Relaxed structures: Immm Ti3B4(001) on Fm-3m Cu(111)

7 cells of Ti3B4(001) on 12 of Cu(111), with [2-10] along [2-31]; the film is strained by −1.2% and −3.0% in the plane and +0.7% along its normal. The learned potential PET-MAD placed the film on the substrate, for up to three pairs of terminations. DFT then relaxed up to 6 Å on each side of the interface, with the rest of the substrate held and the rest of the film rigid, and the same atoms of each slab alone.

The interface (56 B, 72 Cu and 42 Ti atoms), relaxed in r2SCAN+rVV10:
170
Lattice="-1.262 6.5574 0 -10.0957 0 0 0 0 38.4" pbc="T T F"
Cu -8.833 0.724 7.021
Cu -6.309 0.724 7.021
Cu -3.785 0.724 7.021
Cu -1.261 0.724 7.021
Cu -10.095 2.909 7.021
Cu -7.571 2.909 7.021
Cu -5.047 2.909 7.021
Cu -2.523 2.909 7.021
Cu -8.833 5.095 7.021
Cu -6.309 5.095 7.021
Cu -3.785 5.095 7.021
Cu -1.261 5.095 7.021
Cu -10.096 1.452 9.048
Cu -7.572 1.452 9.048
Cu -5.048 1.452 9.048
Cu -2.524 1.452 9.048
Cu -8.834 3.638 9.048
Cu -6.31 3.638 9.048
Cu -3.786 3.638 9.048
Cu -1.262 3.638 9.048
Cu -10.096 5.824 9.048
Cu -7.572 5.824 9.048
Cu -5.048 5.824 9.048
Cu -2.524 5.824 9.048
Cu -10.091 0.002 11.081
Cu -7.567 0.002 11.081
Cu -5.043 0.002 11.081
Cu -2.519 0.002 11.081
Cu -8.829 2.188 11.081
Cu -6.305 2.188 11.081
Cu -3.781 2.188 11.081
Cu -1.257 2.188 11.081
Cu -10.091 4.374 11.081
Cu -7.567 4.374 11.081
Cu -5.043 4.374 11.081
Cu -2.519 4.374 11.081
Cu -3.798 0.723 13.093
Cu -1.249 0.719 13.129
Cu -6.308 0.752 13.13
Cu -10.105 2.905 13.099
Cu -7.547 2.909 13.147
Cu -5.019 2.941 13.149
Cu -2.533 2.93 13.114
Cu -8.848 5.105 13.1
Cu -6.31 5.09 13.111
Cu -1.247 5.13 13.144
Cu -8.801 0.745 13.159
Cu -3.754 5.104 13.163
Cu -2.564 1.446 15.076
Cu -5.051 1.488 15.149
Cu -8.861 3.623 15.089
Cu -1.29 3.658 15.109
Cu -7.614 5.827 15.088
Cu -5.057 5.807 15.126
Cu -10.074 1.435 15.166
Cu -6.262 3.627 15.211
Cu -10.084 5.868 15.234
Cu -7.525 1.468 15.33
Cu -3.759 3.679 15.318
Cu -2.468 5.825 15.285
Cu -5.132 0.004 17.032
Cu -1.326 2.181 17.006
Cu -7.611 4.358 17.033
Cu -2.571 0.024 17.112
Cu -10.165 4.342 17.105
Cu -3.831 2.114 17.235
Cu -8.895 2.253 17.236
Cu -5.118 4.474 17.414
Cu -8.852 6.455 17.426
Cu -0.079 0.096 17.639
Cu -6.352 2.193 17.713
Cu -2.527 4.285 17.653
Ti -5.247 0.322 19.485
Ti -8.331 1.268 19.518
Ti -1.293 2.203 19.471
Ti -4.356 3.133 19.518
Ti -7.435 4.084 19.484
Ti -10.471 5.003 19.505
Ti -3.476 5.958 19.506
B -0.215 0.326 20.268
B -3.276 1.267 20.308
B -6.343 2.203 20.26
B -9.407 3.138 20.308
B -2.375 4.08 20.266
B -5.444 5.01 20.295
B -8.502 5.952 20.294
B -6.788 0.8 21.162
B -9.864 1.731 21.166
B -2.821 2.674 21.165
B -5.897 3.606 21.162
B -8.953 4.545 21.174
B -1.926 5.481 21.158
B -4.993 6.417 21.174
Ti -1.746 0.797 22.045
Ti -4.809 1.735 22.044
Ti -7.876 2.67 22.045
Ti -0.843 3.608 22.044
Ti -3.909 4.544 22.044
Ti -6.973 5.482 22.047
Ti -10.038 6.418 22.044
B -6.792 0.799 22.939
B -9.86 1.732 22.941
B -2.825 2.673 22.941
B -5.893 3.606 22.939
B -8.955 4.545 22.945
B -1.926 5.481 22.936
B -4.991 6.418 22.946
B -0.214 0.329 23.863
B -3.277 1.267 23.864
B -6.343 2.203 23.864
B -9.408 3.139 23.864
B -2.375 4.077 23.863
B -5.443 5.013 23.864
B -8.504 5.951 23.864
Ti -5.261 0.329 24.604
Ti -8.325 1.266 24.604
Ti -1.294 2.203 24.604
Ti -4.359 3.14 24.604
Ti -7.424 4.076 24.604
Ti -10.489 5.013 24.604
Ti -3.458 5.95 24.604
Ti -0.214 0.329 26.387
Ti -3.279 1.266 26.387
Ti -6.344 2.203 26.387
Ti -9.409 3.139 26.387
Ti -2.377 4.076 26.387
Ti -5.442 5.013 26.387
Ti -8.507 5.95 26.387
B -5.261 0.33 27.117
B -8.326 1.266 27.117
B -1.295 2.203 27.117
B -4.36 3.14 27.117
B -7.425 4.077 27.117
B -10.49 5.013 27.117
B -3.459 5.95 27.117
B -1.745 0.798 28.033
B -4.81 1.735 28.033
B -7.875 2.672 28.033
B -0.844 3.608 28.033
B -3.909 4.545 28.033
B -6.973 5.482 28.033
B -10.038 6.419 28.033
Ti -6.793 0.798 28.933
Ti -9.858 1.735 28.933
Ti -2.827 2.672 28.933
Ti -5.892 3.608 28.933
Ti -8.957 4.545 28.933
Ti -1.925 5.482 28.933
Ti -4.99 6.419 28.933
B -1.745 0.798 29.81
B -4.809 1.735 29.81
B -7.874 2.672 29.81
B -0.843 3.609 29.81
B -3.908 4.546 29.81
B -6.973 5.482 29.81
B -10.038 6.419 29.81
B -5.261 0.331 30.724
B -8.326 1.268 30.724
B -1.295 2.204 30.724
B -4.36 3.141 30.724
B -7.425 4.078 30.724
B -10.489 5.015 30.724
B -3.458 5.951 30.724
Ti -0.213 0.33 31.433
Ti -3.278 1.267 31.433
Ti -6.343 2.204 31.433
Ti -9.407 3.141 31.433
Ti -2.376 4.077 31.433
Ti -5.441 5.014 31.433
Ti -8.506 5.951 31.433

The strained slab of Immm Ti3B4(001) alone (56 B and 42 Ti atoms), relaxed in r2SCAN+rVV10:
98
Lattice="-1.262 6.5574 0 -10.0957 0 0 0 0 25.6" pbc="T T F"
Ti -5.256 0.338 6.85
Ti -8.321 1.275 6.85
Ti -1.29 2.212 6.85
Ti -4.355 3.149 6.85
Ti -7.42 4.085 6.85
Ti -10.484 5.022 6.85
Ti -3.453 5.959 6.85
B -0.208 0.338 7.577
B -3.273 1.275 7.577
B -6.338 2.212 7.577
B -9.402 3.148 7.577
B -2.372 4.085 7.577
B -5.436 5.022 7.577
B -8.501 5.959 7.577
B -6.789 0.807 8.476
B -9.854 1.744 8.476
B -2.823 2.68 8.476
B -5.887 3.617 8.476
B -8.952 4.554 8.476
B -1.921 5.491 8.476
B -4.986 6.427 8.476
Ti -1.741 0.807 9.357
Ti -4.806 1.744 9.357
Ti -7.87 2.68 9.357
Ti -0.839 3.617 9.357
Ti -3.904 4.554 9.357
Ti -6.969 5.49 9.357
Ti -10.034 6.427 9.357
B -6.788 0.807 10.254
B -9.853 1.744 10.253
B -2.822 2.68 10.254
B -5.887 3.617 10.254
B -8.952 4.554 10.254
B -1.921 5.49 10.254
B -4.986 6.427 10.254
B -0.208 0.338 11.177
B -3.273 1.275 11.177
B -6.338 2.212 11.177
B -9.403 3.149 11.177
B -2.372 4.085 11.177
B -5.437 5.022 11.177
B -8.501 5.959 11.177
Ti -5.256 0.338 11.908
Ti -8.321 1.275 11.908
Ti -1.29 2.212 11.908
Ti -4.355 3.149 11.908
Ti -7.42 4.085 11.908
Ti -10.484 5.022 11.908
Ti -3.453 5.959 11.908
Ti -0.21 0.338 13.691
Ti -3.275 1.275 13.691
Ti -6.339 2.212 13.691
Ti -9.404 3.148 13.691
Ti -2.373 4.085 13.691
Ti -5.438 5.022 13.691
Ti -8.503 5.959 13.691
B -5.257 0.339 14.421
B -8.322 1.275 14.421
B -1.291 2.212 14.421
B -4.356 3.149 14.421
B -7.42 4.086 14.421
B -10.485 5.022 14.421
B -3.454 5.959 14.421
B -1.741 0.807 15.338
B -4.806 1.744 15.338
B -7.87 2.681 15.338
B -0.839 3.617 15.338
B -3.904 4.554 15.338
B -6.969 5.491 15.338
B -10.034 6.428 15.338
Ti -6.789 0.807 16.237
Ti -9.854 1.744 16.237
Ti -2.822 2.681 16.237
Ti -5.887 3.618 16.237
Ti -8.952 4.554 16.237
Ti -1.921 5.491 16.237
Ti -4.986 6.428 16.237
B -1.74 0.807 17.114
B -4.805 1.744 17.114
B -7.87 2.681 17.114
B -0.839 3.618 17.114
B -3.904 4.555 17.114
B -6.968 5.491 17.114
B -10.033 6.428 17.114
B -5.257 0.34 18.029
B -8.322 1.277 18.029
B -1.291 2.213 18.029
B -4.355 3.15 18.029
B -7.42 4.087 18.029
B -10.485 5.024 18.029
B -3.454 5.96 18.029
Ti -0.209 0.339 18.737
Ti -3.273 1.276 18.737
Ti -6.338 2.213 18.737
Ti -9.403 3.15 18.737
Ti -2.372 4.086 18.737
Ti -5.437 5.023 18.737
Ti -8.502 5.96 18.737
